Relaxed structures: Pm-3m Ca3BiN(110) on Pm-3m Ca3SnO(110)

1 cell of Ca3BiN(110) on 1 of Ca3SnO(110), with [001] along [001]; the film is strained by −1.4% and −1.4% in the plane and +0.7% along its normal. The learned potential PET-MAD placed the film on the substrate, for up to three pairs of terminations. DFT then relaxed up to 6 Å on each side of the interface, with the rest of the substrate held and the rest of the film rigid, and the same atoms of each slab alone.

The interface (7 Bi, 42 Ca, 7 N, 7 O and 7 Sn atoms), relaxed in r2SCAN+rVV10:
70
Lattice="4.8088 0 0 0 6.8006 0 0 0 60.48" pbc="T T F"
Ca 2.397 5.445 6.61
Ca 4.806 3.309 7.919
O 2.398 3.603 7.963
Sn 4.805 6.731 8.015
Ca 2.404 1.62 9.451
Ca 2.404 5.021 9.794
Ca 4.808 0.031 11.357
Sn 4.806 3.364 11.374
O 2.401 6.799 11.387
Ca 2.404 1.7 13.045
Ca 2.404 5.101 13.045
Sn 0 0 14.745
Ca 0 3.4 14.745
O 2.404 3.4 14.745
Ca 2.404 1.7 16.446
Ca 2.404 5.101 16.446
Ca 0 0 18.146
O 2.404 0 18.146
Sn 0 3.4 18.146
Ca 2.404 1.7 19.846
Ca 2.404 5.101 19.846
Sn 0 0 21.546
Ca 0 3.4 21.546
O 2.404 3.4 21.546
Ca 2.404 1.7 23.246
Ca 2.404 5.101 23.246
Sn 4.807 3.401 24.928
O 2.401 6.799 24.927
Ca 4.807 6.799 24.938
Ca 2.405 1.695 26.637
Ca 2.403 5.105 26.637
Sn 4.805 0 28.301
O 2.401 3.398 28.328
Ca 4.807 3.4 28.299
Ca 2.402 1.641 30.03
Ca 2.403 5.155 30.037
Ca 4.805 0 31.721
Bi 4.804 3.402 31.726
N 2.4 0 31.755
Ca 2.401 1.694 33.476
Ca 2.401 5.109 33.479
Bi 4.802 0.001 35.191
N 2.396 3.4 35.184
Ca 4.803 3.397 35.205
Ca 2.398 1.699 36.917
Ca 2.398 5.099 36.917
Bi 4.802 3.399 38.654
N 2.398 6.799 38.654
Ca 4.802 6.799 38.654
Ca 2.398 1.699 40.391
Ca 2.398 5.099 40.391
N 2.398 3.399 42.127
Ca 4.802 3.399 42.127
Bi 4.802 6.799 42.127
Ca 2.398 1.699 43.864
Ca 2.398 5.099 43.864
Bi 4.802 3.399 45.601
N 2.398 6.799 45.601
Ca 4.802 6.799 45.601
Ca 2.398 1.699 47.337
Ca 2.398 5.099 47.337
N 2.396 3.403 49.035
Bi 4.8 6.753 49.04
Ca 4.803 3.412 49.055
Ca 2.399 1.619 50.662
Ca 2.4 5.013 50.932
N 2.396 0.149 52.508
Bi 4.803 3.317 52.473
Ca 4.803 6.619 52.562
Ca 2.397 1.874 53.87

The strained slab of Pm-3m Ca3BiN(110) alone (7 Bi, 21 Ca and 7 N atoms), relaxed in r2SCAN+rVV10:
35
Lattice="4.8088 0 0 0 6.8006 0 0 0 38.4" pbc="T T F"
Ca 2.397 1.9 7.462
N 2.397 0.167 8.818
Bi 4.801 3.322 8.834
Ca 4.802 6.637 8.768
Ca 2.397 5.011 10.388
Ca 2.397 1.62 10.658
N 2.397 3.403 12.264
Ca 4.802 3.41 12.268
Bi 4.802 6.753 12.255
Ca 2.398 1.699 13.988
Ca 2.398 5.099 13.988
Bi 4.802 3.399 15.724
N 2.398 6.799 15.724
Ca 4.802 6.799 15.724
Ca 2.398 1.699 17.461
Ca 2.398 5.099 17.461
N 2.398 3.399 19.198
Ca 4.802 3.399 19.198
Bi 4.802 6.799 19.198
Ca 2.398 1.699 20.934
Ca 2.398 5.099 20.934
Bi 4.802 3.399 22.671
N 2.398 6.799 22.671
Ca 4.802 6.799 22.671
Ca 2.398 1.699 24.407
Ca 2.398 5.099 24.407
N 2.396 3.403 26.105
Ca 4.803 3.412 26.125
Bi 4.8 6.753 26.11
Ca 2.399 1.619 27.733
Ca 2.4 5.013 28.002
Bi 4.803 3.317 29.544
N 2.396 0.149 29.578
Ca 4.803 6.619 29.633
Ca 2.397 1.874 30.941
